Relaxed structures from a DFT study of interstitial H in amorphous In-Ga-Zn oxide (In:Ga:Zn = 3:1:2)

They can include metastable forms and reference structures, such as a clean host or a free molecule. Learned potentials proposed many of the starting structures, and made any amorphous part.

A periodic cell (Ga12HIn36O96Zn24, charge +1), relaxed in r2SCAN:
169
Lattice="12.9333 0 0 0 12.9333 0 0 0 12.9333" pbc="T T T"
O 4.847 8.459 0.014
O 7.208 6.736 0.221
O 8.035 4.127 0.323
Ga 1.051 4.764 0.349
O 7.113 10.582 0.314
O 7.606 0.823 0.617
Zn 3.335 2.501 0.699
In 6.129 4.782 0.803
O 10.595 12.618 0.879
O 10.322 2.984 0.974
O 4.325 5.633 0.991
O 12.242 5.073 1.079
Zn 11.187 6.71 1.098
In 8.941 11.355 1.147
O 1.773 6.468 1.25
Ga 12.897 11.601 1.212
O 0.169 0.504 1.262
Zn 8.491 7.733 1.323
O 12.167 8.431 1.31
In 1.307 8.57 1.363
Zn 5.914 9.294 1.369
O 1.933 3.672 1.567
O 9.72 9.388 1.562
O 1.686 10.977 1.91
In 3.624 11.828 1.96
O 3.099 0.976 2.135
In 10.818 1.316 2.143
O 5.616 12.63 2.096
O 9.605 6.357 2.205
In 8.972 4.233 2.27
Ga 7.227 0.974 2.464
In 3.074 5.383 2.64
O 7.128 8.407 2.643
O 8.819 2.071 2.833
Ga 11.162 9.225 2.811
O 4.733 10.11 2.777
O 12.181 10.814 2.789
O 6.929 4.877 2.883
O 8.057 12.119 2.929
In 1.192 1.23 3.001
In 12.555 4.309 3.136
O 12.386 2.292 3.218
O 1.647 8.662 3.424
Zn 4.128 1.926 3.548
O 6.047 1.999 3.476
H 11.331 12.085 3.488
O 10.586 4.418 3.74
O 4.237 6.827 3.678
In 6.385 6.782 3.8
In 6.157 11.386 3.762
O 10.812 12.859 3.849
O 4.002 3.924 3.904
O 1.202 5.357 4.029
O 11.708 7.735 3.954
Zn 8.333 8.953 4.095
In 1.055 10.704 4.104
In 3.696 8.78 4.217
O 10.029 9.889 4.242
In 10.197 6.349 4.36
O 0.62 12.73 4.6
O 2.374 1.891 4.653
Zn 9.103 2.231 4.709
In 6.171 3.696 4.722
In 9.076 11.87 4.835
O 8.339 7.129 4.852
In 0.665 7.453 4.945
O 3.058 10.681 4.86
O 7.468 10.39 5.121
O 8.035 0.641 5.298
In 2.327 3.901 5.336
O 5.493 8.334 5.387
O 5.32 12.426 5.377
O 8.207 3.743 5.622
O 6.157 5.617 5.621
Zn 11.204 9.881 5.748
In 11.813 0.497 5.802
O 0.193 9.678 5.761
O 10.597 2.118 5.928
O 2.535 7.602 5.937
Zn 1.86 0.57 6.002
In 4.405 6.618 6.247
Ga 4.061 11.406 6.225
O 0.507 3.752 6.405
O 10.564 11.772 6.387
O 5.571 2.656 6.515
O 10.33 5.878 6.497
In 8.067 5.713 6.608
In 6.514 0.819 6.669
O 3.522 4.786 6.736
In 6.729 9.236 6.82
O 12.834 6.865 6.875
O 2.828 12.335 7.167
O 0.28 0.786 7.362
O 2.992 2.196 7.434
In 9.296 2.784 7.39
In 12.083 4.898 7.402
O 4.906 10.32 7.504
Zn 10.946 7.447 7.613
O 10.937 9.328 7.6
Zn 1.661 7.171 7.749
O 7.662 7.532 7.68
Zn 0.233 9.91 7.701
Zn 1.065 2.539 7.781
Ga 4.431 3.461 7.766
O 8.062 1.298 8.08
O 7.766 10.634 8.063
O 4.47 7.531 8.177
Ga 3.587 0.678 8.332
In 9.876 10.998 8.267
O 5.345 0.129 8.351
O 8.461 4.475 8.351
O 11.027 3.37 8.64
O 5.404 4.81 8.659
O 1.626 8.886 8.726
In 3.637 9.336 8.921
O 2.381 5.885 9.021
Zn 0.466 12.793 9.139
O 12.763 11.02 9.197
In 6.106 11.3 9.216
Ga 4.21 6.062 9.27
O 10.024 6.856 9.255
Ga 8.272 7.386 9.405
Zn 9.991 4.823 9.547
O 12.419 5.692 9.47
O 2.296 0.517 9.648
O 0.942 3.264 9.586
O 4.21 2.682 9.717
Zn 6.996 4.319 9.661
O 9.962 12.419 9.656
Ga 1.102 5.089 10.049
In 8.318 0.856 10.052
Zn 12.02 2.515 10.107
O 5.159 9.743 10.312
Zn 2.437 2.414 10.432
O 7.51 6.054 10.491
O 7.797 8.712 10.578
O 2.652 10.753 10.571
O 7.122 2.645 10.718
In 0.79 9.809 10.72
O 12.533 0.766 10.811
Zn 11.339 6.835 10.751
O 7.227 12.103 10.811
O 4.549 6.581 10.97
O 12.207 8.5 11.024
Ga 5.35 2.354 11.17
O 5.005 0.565 11.404
O 9.773 1.547 11.396
Zn 8.012 10.398 11.357
In 3.104 12.639 11.418
O 10.322 4.828 11.451
In 6.226 7.694 11.523
In 10.881 12.586 11.582
O 1.809 5.341 11.725
Zn 3.823 9.79 11.953
O 12.858 3.297 12.148
Zn 8.688 5.805 12.14
O 9.739 10.818 12.051
O 2.361 1.544 12.201
O 2.107 8.694 12.381
Zn 0.449 1.439 12.506
O 10.155 7.289 12.451
In 11.03 9.265 12.546
O 12.566 10.963 12.452
Zn 8.518 2.343 12.642
In 3.252 6.819 12.573
Ga 11.259 3.925 12.713
O 5.01 3.099 12.848
In 6.107 12.438 12.818
O 4.082 11.496 12.906

A periodic cell (Ga12HIn36O96Zn24, charge +1), relaxed in HSE06:
169
Lattice="12.9333 0 0 0 12.9333 0 0 0 12.9333" pbc="T T T"
O 4.89 8.471 0.002
O 7.216 6.721 0.214
O 8.018 4.124 0.337
O 7.136 10.605 0.327
Ga 1.102 4.889 0.417
O 7.538 0.872 0.623
Zn 3.306 2.5 0.671
In 6.125 4.776 0.805
O 10.533 12.667 0.849
O 10.321 3.013 0.992
O 4.339 5.65 0.995
O 12.267 5.06 1.051
Zn 11.191 6.705 1.093
In 8.963 11.335 1.158
Ga 0.027 11.576 1.228
O 0.177 0.473 1.261
O 1.812 6.493 1.288
Zn 8.511 7.717 1.319
O 12.188 8.412 1.334
In 1.316 8.58 1.387
Zn 5.926 9.305 1.383
O 1.951 3.709 1.547
O 9.749 9.39 1.571
O 1.728 10.986 1.957
In 3.649 11.84 1.965
O 3.088 0.977 2.146
In 10.793 1.324 2.134
O 5.618 12.632 2.121
O 9.618 6.339 2.202
In 8.972 4.228 2.271
Ga 7.216 0.986 2.466
O 7.144 8.383 2.637
In 3.111 5.387 2.655
O 8.815 2.075 2.842
Ga 11.185 9.225 2.822
O 4.753 10.122 2.8
O 12.212 10.805 2.795
O 6.93 4.879 2.882
O 8.062 12.121 2.917
In 1.18 1.196 3.008
In 12.557 4.292 3.126
O 12.393 2.287 3.16
O 1.659 8.663 3.437
Zn 4.114 1.944 3.549
O 6.041 2.013 3.483
H 11.347 12.099 3.483
O 10.605 4.432 3.728
O 4.26 6.842 3.666
In 6.399 6.776 3.802
In 6.168 11.404 3.776
O 10.821 12.861 3.839
O 3.998 3.935 3.915
O 1.193 5.342 4.014
O 11.715 7.732 3.972
Zn 8.345 8.945 4.087
In 1.076 10.704 4.125
In 3.711 8.78 4.224
O 10.04 9.891 4.238
In 10.213 6.344 4.357
O 2.341 1.914 4.643
O 0.62 12.725 4.611
Zn 9.072 2.201 4.728
In 6.178 3.698 4.729
O 8.357 7.113 4.841
In 9.084 11.863 4.812
In 0.672 7.452 4.947
O 3.064 10.656 4.891
O 7.477 10.381 5.105
O 8.017 0.604 5.296
In 2.311 3.912 5.331
O 5.499 8.319 5.392
O 5.33 12.415 5.387
O 8.207 3.74 5.63
O 6.167 5.615 5.619
In 11.807 0.487 5.812
O 0.198 9.685 5.76
Zn 11.21 9.891 5.753
O 10.578 2.086 5.936
O 2.541 7.573 5.921
Zn 1.865 0.589 6.012
In 4.414 6.611 6.243
Ga 4.067 11.409 6.238
O 0.507 3.782 6.415
O 10.55 11.779 6.374
O 5.57 2.651 6.508
O 10.34 5.881 6.493
In 8.081 5.715 6.597
In 6.515 0.823 6.671
O 3.524 4.785 6.716
In 6.731 9.235 6.803
O 12.838 6.876 6.876
O 2.851 12.36 7.164
O 0.272 0.79 7.354
O 2.983 2.193 7.42
In 9.315 2.799 7.398
In 12.088 4.918 7.41
O 4.908 10.302 7.493
Zn 10.938 7.458 7.611
O 10.892 9.337 7.586
Ga 4.417 3.453 7.745
Zn 1.673 7.167 7.748
O 7.659 7.532 7.666
Zn 0.277 9.915 7.692
Zn 1.055 2.547 7.774
O 7.748 10.625 8.047
O 8.062 1.327 8.069
O 4.457 7.507 8.169
In 9.842 10.998 8.237
O 5.354 0.111 8.338
Ga 3.602 0.699 8.349
O 8.468 4.489 8.341
O 11.036 3.385 8.635
O 5.358 4.775 8.693
O 1.66 8.889 8.721
In 3.653 9.317 8.907
O 2.37 5.879 9.034
Zn 0.453 12.791 9.142
O 12.784 11.001 9.184
In 6.104 11.289 9.204
Ga 4.192 6.056 9.277
O 10.015 6.878 9.258
Ga 8.259 7.395 9.395
Zn 10.006 4.839 9.544
O 12.411 5.692 9.473
O 2.302 0.49 9.647
O 0.967 3.276 9.575
Zn 6.995 4.32 9.64
O 4.206 2.599 9.686
O 9.903 12.38 9.651
In 8.279 0.844 10.027
Ga 1.09 5.09 10.063
Zn 12.041 2.548 10.151
O 5.123 9.779 10.289
Zn 2.427 2.382 10.422
O 7.502 6.061 10.477
O 7.755 8.723 10.558
O 2.623 10.755 10.627
O 7.098 2.642 10.702
Zn 11.33 6.864 10.747
In 0.783 9.828 10.722
O 12.49 0.713 10.793
O 7.209 12.093 10.8
O 4.54 6.61 10.964
O 12.249 8.492 11.063
Ga 5.336 2.343 11.161
O 4.998 0.563 11.434
O 9.703 1.526 11.379
Zn 8.029 10.4 11.364
In 3.11 12.632 11.423
O 10.304 4.846 11.459
In 6.24 7.669 11.53
In 10.816 12.61 11.567
O 1.776 5.373 11.744
O 12.735 3.207 12.022
Zn 3.833 9.8 11.963
Zn 8.681 5.799 12.134
O 9.764 10.803 12.058
O 2.333 1.519 12.195
O 2.146 8.682 12.44
Zn 0.415 1.405 12.488
O 10.16 7.316 12.462
O 12.601 10.909 12.502
Zn 8.469 2.347 12.619
In 3.285 6.847 12.586
In 11.067 9.27 12.569
Ga 11.248 3.925 12.705
O 4.976 3.133 12.812
In 6.113 12.439 12.826
O 4.098 11.506 12.922

A periodic cell (Ga12In36O96Zn24), relaxed in r2SCAN:
168
Lattice="12.9333 0 0 0 12.9333 0 0 0 12.9333" pbc="T T T"
O 4.857 8.484 0.014
O 7.217 6.742 0.219
O 7.119 10.586 0.324
O 8.03 4.119 0.351
Ga 1.078 4.897 0.393
O 7.616 0.813 0.634
Zn 3.317 2.527 0.697
In 6.128 4.795 0.821
O 10.698 12.539 0.945
O 10.337 2.934 1.013
O 4.332 5.677 1.001
O 12.246 5.049 1.052
Zn 11.177 6.686 1.068
In 8.963 11.344 1.161
Ga 12.721 11.655 1.228
O 0.191 0.527 1.251
O 1.781 6.538 1.26
O 12.162 8.389 1.269
Zn 8.471 7.727 1.353
In 1.29 8.682 1.357
Zn 5.914 9.318 1.381
O 1.94 3.733 1.547
O 9.714 9.354 1.546
O 1.675 10.995 1.886
In 3.608 11.834 1.959
O 3.104 1.002 2.12
O 5.602 12.637 2.105
In 10.831 1.282 2.228
O 9.602 6.344 2.187
In 8.969 4.215 2.294
Ga 7.224 0.996 2.477
In 3.082 5.411 2.651
O 7.117 8.411 2.657
Ga 11.162 9.19 2.799
O 4.739 10.124 2.791
O 12.222 10.706 2.762
O 8.752 2.127 2.856
O 6.918 4.894 2.892
O 8.05 12.125 2.91
In 1.204 1.204 3.004
In 12.581 4.323 3.134
O 12.446 2.32 3.223
O 1.658 8.661 3.42
O 6.023 1.996 3.491
Zn 4.117 1.937 3.557
O 10.613 4.427 3.728
O 4.238 6.842 3.696
In 6.38 6.786 3.815
In 6.166 11.411 3.778
O 4.001 3.94 3.906
O 11.72 7.698 3.927
O 10.648 0.237 4.001
O 1.223 5.376 4.027
Zn 8.327 8.962 4.111
In 1.028 10.708 4.073
In 3.692 8.794 4.22
O 10.034 9.865 4.227
In 10.196 6.343 4.356
O 0.633 12.726 4.575
O 2.389 1.886 4.665
Zn 9.195 2.139 4.734
In 6.207 3.684 4.733
O 8.339 7.127 4.847
In 9.151 11.904 4.768
In 0.666 7.464 4.944
O 3.038 10.683 4.862
O 7.486 10.414 5.122
O 8.018 0.623 5.322
In 2.341 3.903 5.336
O 5.494 8.342 5.394
O 5.301 12.434 5.387
O 8.22 3.741 5.611
O 6.151 5.616 5.628
In 11.784 0.555 5.744
O 0.196 9.662 5.749
Zn 11.214 9.924 5.73
O 2.534 7.607 5.948
Zn 1.837 0.546 5.986
O 10.648 2.25 6.027
Ga 4.045 11.402 6.22
In 4.403 6.622 6.254
O 0.525 3.771 6.401
O 10.582 11.777 6.39
O 5.585 2.666 6.536
O 10.322 5.88 6.493
In 8.065 5.71 6.607
In 6.513 0.816 6.684
O 3.52 4.791 6.753
In 6.735 9.252 6.811
O 12.828 6.843 6.873
O 2.81 12.326 7.166
O 0.274 0.799 7.323
O 3.01 2.202 7.449
In 9.27 2.805 7.418
In 12.054 4.867 7.391
O 4.899 10.326 7.502
Zn 10.95 7.449 7.594
O 10.938 9.328 7.582
O 7.665 7.542 7.673
Zn 0.222 9.917 7.687
Zn 1.072 2.537 7.76
Ga 4.441 3.47 7.782
Zn 1.644 7.173 7.751
O 8.047 1.31 8.112
O 7.755 10.633 8.073
O 4.48 7.541 8.182
In 9.869 11.004 8.237
Ga 3.575 0.664 8.316
O 5.334 0.129 8.364
O 8.456 4.501 8.368
O 11.027 3.389 8.685
O 5.415 4.835 8.656
O 1.62 8.897 8.719
In 3.629 9.338 8.913
O 2.385 5.918 9.039
Zn 0.453 12.824 9.108
O 10.024 6.861 9.244
O 12.771 11.042 9.173
In 6.097 11.296 9.218
Ga 4.215 6.075 9.278
Ga 8.274 7.395 9.4
O 12.416 5.699 9.484
O 2.3 0.533 9.645
O 0.98 3.29 9.555
Zn 9.997 4.835 9.576
O 4.226 2.738 9.744
Zn 6.994 4.332 9.675
O 9.932 12.386 9.666
In 8.312 0.849 10.078
Zn 12.063 2.569 10.148
Ga 1.105 5.101 10.051
O 5.155 9.731 10.308
Zn 2.453 2.431 10.421
O 7.501 6.075 10.494
O 7.809 8.724 10.58
O 2.663 10.782 10.557
O 7.129 2.662 10.733
Zn 11.364 6.872 10.714
In 0.792 9.856 10.71
O 12.537 0.751 10.78
O 7.2 12.101 10.821
O 4.551 6.593 10.98
O 12.199 8.553 10.974
Ga 5.358 2.382 11.192
O 5.004 0.597 11.435
Zn 8.013 10.412 11.361
In 3.104 12.666 11.424
O 9.751 1.474 11.454
O 10.243 4.745 11.482
In 6.234 7.708 11.523
In 10.906 12.559 11.559
O 1.794 5.38 11.732
Zn 3.829 9.813 11.942
O 12.777 3.251 12.028
Zn 8.688 5.8 12.147
O 9.733 10.824 12.072
O 2.353 1.573 12.193
O 10.199 7.258 12.386
O 2.109 8.73 12.371
O 12.549 10.973 12.439
Zn 0.438 1.441 12.491
In 11.029 9.254 12.532
In 3.262 6.871 12.585
Zn 8.538 2.339 12.684
Ga 11.241 3.878 12.721
In 6.108 12.445 12.836
O 5.005 3.128 12.867
O 4.087 11.509 12.903

A periodic cell (Ga12HIn36O96Zn24, charge -1), relaxed in r2SCAN:
169
Lattice="12.9333 0 0 0 12.9333 0 0 0 12.9333" pbc="T T T"
O 7.204 6.783 0.18
O 7.975 4.115 0.31
O 7.097 10.598 0.354
Ga 1.115 4.927 0.455
O 7.653 0.721 0.643
Zn 3.326 2.512 0.649
In 6.109 4.828 0.79
O 10.307 2.988 0.941
O 12.257 5.067 0.995
O 4.352 5.742 1.027
O 10.714 12.626 1.024
Zn 11.219 6.71 1.144
In 8.898 11.543 1.152
O 0.208 0.589 1.27
O 1.79 6.557 1.297
Zn 8.483 7.761 1.311
O 12.134 8.463 1.342
Ga 12.678 11.737 1.258
In 1.3 8.688 1.391
Zn 5.917 9.264 1.368
O 2.027 3.726 1.515
O 9.632 9.532 1.57
O 1.627 10.979 1.917
In 3.578 11.798 1.976
O 3.11 0.983 2.07
O 5.574 12.576 2.111
In 10.897 1.431 2.218
In 8.92 4.256 2.233
O 9.581 6.355 2.151
Ga 7.268 1.014 2.497
In 3.153 5.349 2.673
O 7.145 8.418 2.654
Ga 11.106 9.336 2.681
O 8.739 2.172 2.806
O 4.72 10.068 2.777
O 12.155 10.819 2.811
O 6.886 4.895 2.87
In 1.234 1.303 3.002
O 8.047 12.226 2.994
O 12.534 2.515 3.12
In 12.535 4.532 3.226
Zn 4.186 1.857 3.485
O 1.625 8.653 3.458
O 6.073 1.905 3.565
O 12.17 6.547 3.669
O 4.235 6.83 3.737
In 6.221 11.295 3.726
O 10.426 4.302 3.76
In 6.372 6.788 3.824
O 4.136 3.855 3.885
O 10.639 0.641 4.125
O 1.511 5.212 4.066
Zn 8.472 8.897 4.091
In 0.999 10.72 4.111
O 10.441 8.579 4.209
In 3.664 8.789 4.238
In 10.177 6.376 4.297
H 10.19 10.784 4.28
O 2.514 1.79 4.64
Zn 9.418 2.473 4.645
O 0.608 12.779 4.562
In 6.218 3.663 4.734
O 8.258 7.053 4.847
O 3.046 10.717 4.847
In 0.761 7.226 4.911
In 9.178 12.168 4.863
O 7.636 10.353 5.043
In 2.493 3.788 5.337
O 5.477 8.371 5.395
O 5.457 12.312 5.404
O 8.197 0.887 5.511
O 6.115 5.594 5.648
Zn 11.088 9.989 5.596
O 8.192 3.753 5.662
O 0.09 9.63 5.676
In 11.828 0.706 5.83
Zn 1.858 0.52 5.974
O 2.525 7.618 5.99
O 10.783 2.569 6.145
O 0.587 3.602 6.248
Ga 4.094 11.389 6.21
In 4.392 6.619 6.261
O 10.278 5.868 6.429
O 10.668 11.933 6.493
O 5.608 2.649 6.561
In 8.045 5.724 6.609
In 6.528 0.797 6.695
In 6.796 9.267 6.744
O 3.532 4.777 6.802
O 12.82 6.611 6.847
In 11.786 4.447 6.865
O 2.862 12.327 7.145
O 0.334 0.846 7.348
O 3.042 2.195 7.418
In 9.136 2.771 7.43
O 10.895 9.287 7.445
O 4.901 10.28 7.494
Zn 11.082 7.354 7.582
Zn 0.137 9.882 7.6
O 7.642 7.559 7.665
Zn 1.14 2.604 7.782
Ga 4.48 3.456 7.809
Zn 1.555 7.088 7.771
O 7.784 10.665 8.011
O 7.982 1.301 8.202
O 4.452 7.495 8.197
In 9.947 10.981 8.242
Ga 3.603 0.669 8.32
O 5.344 0.076 8.358
O 8.521 4.546 8.39
O 11.048 3.367 8.665
O 5.415 4.801 8.738
O 1.556 8.873 8.68
In 3.587 9.294 8.862
O 2.338 5.915 9.098
O 12.726 11.036 9.091
Zn 0.459 12.81 9.087
O 10.061 6.952 9.236
In 6.109 11.22 9.189
Ga 4.177 6.039 9.298
Ga 8.302 7.433 9.372
Zn 10.238 4.929 9.519
O 2.304 0.519 9.624
O 1.008 3.315 9.556
O 4.237 2.642 9.709
Zn 7.07 4.357 9.694
O 9.894 12.332 9.7
O 12.332 5.724 9.799
In 8.28 0.796 10.135
Zn 12.086 2.576 10.108
Ga 1.045 5.114 10.125
O 5.106 9.682 10.284
Zn 2.454 2.429 10.417
O 7.484 6.141 10.465
O 7.797 8.778 10.537
O 2.624 10.77 10.528
In 0.757 9.859 10.64
O 12.553 0.738 10.746
O 7.136 2.66 10.745
Zn 11.314 6.965 10.832
O 7.125 12.068 10.828
O 4.535 6.575 10.992
O 12.082 8.701 10.958
Ga 5.369 2.38 11.179
Zn 8.003 10.421 11.405
In 3.077 12.658 11.414
O 4.971 0.614 11.497
O 9.728 1.433 11.474
O 10.161 4.792 11.477
In 6.206 7.739 11.46
In 10.926 12.582 11.55
O 1.852 5.32 11.779
Zn 3.779 9.798 11.918
O 12.706 3.219 11.957
Zn 8.645 5.821 12.117
O 9.69 10.929 12.124
O 2.327 1.564 12.171
O 2.058 8.722 12.373
Zn 0.414 1.467 12.481
O 10.175 7.361 12.486
O 12.503 11.044 12.473
In 3.249 6.874 12.591
In 10.984 9.357 12.566
Zn 8.558 2.337 12.706
Ga 11.235 3.956 12.673
O 4.994 3.161 12.831
O 4.837 8.495 12.92
O 4.017 11.487 12.898
In 6.046 12.418 12.861

A periodic cell (Ga12HIn36O96Zn24, charge -1), relaxed in HSE06:
169
Lattice="12.9333 0 0 0 12.9333 0 0 0 12.9333" pbc="T T T"
O 7.217 6.744 0.176
O 7.958 4.079 0.325
O 7.095 10.613 0.36
Ga 1.147 4.986 0.48
Zn 3.306 2.507 0.636
O 7.634 0.716 0.663
In 6.104 4.801 0.797
O 10.303 3.002 0.936
O 12.28 5.075 0.985
O 4.371 5.749 1.02
Zn 11.24 6.726 1.127
O 10.643 12.665 1.149
In 8.871 11.542 1.157
O 0.214 0.564 1.264
O 1.822 6.59 1.318
Zn 8.505 7.734 1.297
O 12.161 8.47 1.348
Ga 12.404 11.832 1.266
In 1.327 8.738 1.43
Zn 5.927 9.265 1.389
O 2.059 3.766 1.5
O 9.658 9.55 1.564
O 1.758 10.889 2.026
In 3.61 11.788 1.986
O 3.101 0.977 2.077
O 9.607 6.335 2.137
O 5.573 12.575 2.133
In 8.91 4.258 2.234
In 10.853 1.501 2.272
Ga 7.259 1.012 2.511
O 7.174 8.378 2.638
In 3.178 5.356 2.667
Ga 11.125 9.334 2.678
O 8.736 2.177 2.816
O 4.771 10.061 2.821
O 12.192 10.806 2.796
O 6.889 4.893 2.868
In 1.222 1.254 3.004
O 8.032 12.223 2.997
O 12.556 2.518 3.076
In 12.531 4.52 3.208
Zn 4.172 1.872 3.476
O 1.628 8.604 3.503
O 6.066 1.929 3.551
O 10.424 4.293 3.745
O 12.176 6.51 3.69
O 4.255 6.835 3.724
In 6.382 6.78 3.821
In 6.225 11.309 3.758
O 4.139 3.866 3.887
O 1.518 5.19 4.04
Zn 8.48 8.886 4.08
In 1.044 10.722 4.105
O 10.648 0.663 4.153
O 10.454 8.574 4.195
In 3.674 8.78 4.244
H 10.173 10.779 4.235
In 10.187 6.367 4.28
O 2.49 1.809 4.628
O 0.612 12.779 4.569
Zn 9.376 2.449 4.683
In 6.211 3.663 4.74
O 8.273 7.029 4.832
In 9.193 12.168 4.83
In 0.8 7.155 4.895
O 3.064 10.676 4.894
O 7.635 10.329 5.043
In 2.488 3.79 5.321
O 5.48 8.341 5.402
O 5.465 12.313 5.422
O 8.172 0.849 5.484
O 6.128 5.588 5.643
Zn 11.107 9.992 5.581
O 8.18 3.742 5.686
O 0.1 9.726 5.684
In 11.819 0.697 5.854
Zn 1.862 0.537 5.978
O 2.536 7.571 5.992
O 10.772 2.56 6.167
Ga 4.101 11.395 6.226
O 0.59 3.646 6.258
In 4.404 6.602 6.256
O 10.283 5.859 6.413
O 10.642 11.938 6.476
O 5.61 2.642 6.559
In 8.056 5.727 6.595
In 6.539 0.806 6.696
In 6.787 9.249 6.73
In 11.773 4.443 6.84
O 3.542 4.764 6.776
O 12.817 6.632 6.831
O 2.885 12.359 7.144
O 0.33 0.867 7.343
O 3.038 2.199 7.415
O 10.866 9.298 7.425
In 9.149 2.804 7.461
O 4.903 10.267 7.487
Zn 11.071 7.367 7.557
Zn 0.171 9.936 7.586
O 7.649 7.553 7.656
Zn 1.147 2.629 7.776
Ga 4.473 3.451 7.794
Zn 1.554 7.091 7.759
O 7.746 10.638 8.001
O 8.011 1.311 8.186
O 4.462 7.469 8.186
In 9.869 10.962 8.17
O 5.36 0.07 8.344
Ga 3.625 0.692 8.333
O 8.524 4.572 8.387
O 11.055 3.405 8.656
O 1.591 8.886 8.677
O 5.373 4.774 8.77
In 3.615 9.261 8.84
O 2.328 5.917 9.093
O 12.769 11.042 9.098
Zn 0.494 12.817 9.078
O 10.058 6.98 9.236
In 6.09 11.214 9.178
Ga 4.162 6.038 9.305
Ga 8.29 7.432 9.37
Zn 10.264 4.963 9.534
O 2.328 0.507 9.63
O 1.021 3.334 9.559
O 9.836 12.28 9.646
O 4.239 2.582 9.689
Zn 7.063 4.354 9.675
O 12.331 5.741 9.842
In 8.242 0.776 10.116
Zn 12.099 2.595 10.096
Ga 1.044 5.13 10.14
O 5.067 9.715 10.261
Zn 2.451 2.411 10.41
O 7.481 6.135 10.458
O 7.757 8.771 10.536
In 0.786 9.844 10.603
O 2.596 10.793 10.587
O 12.53 0.735 10.709
O 7.122 2.644 10.715
Zn 11.317 7.024 10.822
O 7.103 12.058 10.809
O 4.515 6.617 10.984
O 12.112 8.74 10.999
Ga 5.365 2.368 11.171
Zn 7.99 10.42 11.407
In 10.911 12.536 11.422
In 3.082 12.659 11.434
O 4.97 0.613 11.524
O 9.686 1.348 11.47
O 10.159 4.784 11.49
In 6.218 7.702 11.483
O 1.844 5.36 11.789
O 12.673 3.188 11.94
Zn 3.787 9.807 11.928
Zn 8.634 5.78 12.112
O 9.672 10.951 12.136
O 2.309 1.549 12.165
O 2.086 8.725 12.414
Zn 0.392 1.441 12.467
O 10.186 7.394 12.487
O 12.395 11.11 12.498
In 3.265 6.901 12.61
In 10.985 9.382 12.583
Zn 8.576 2.304 12.72
Ga 11.25 3.966 12.68
O 4.976 3.173 12.805
O 4.876 8.502 12.913
O 4.039 11.495 12.912
In 6.043 12.42 12.877
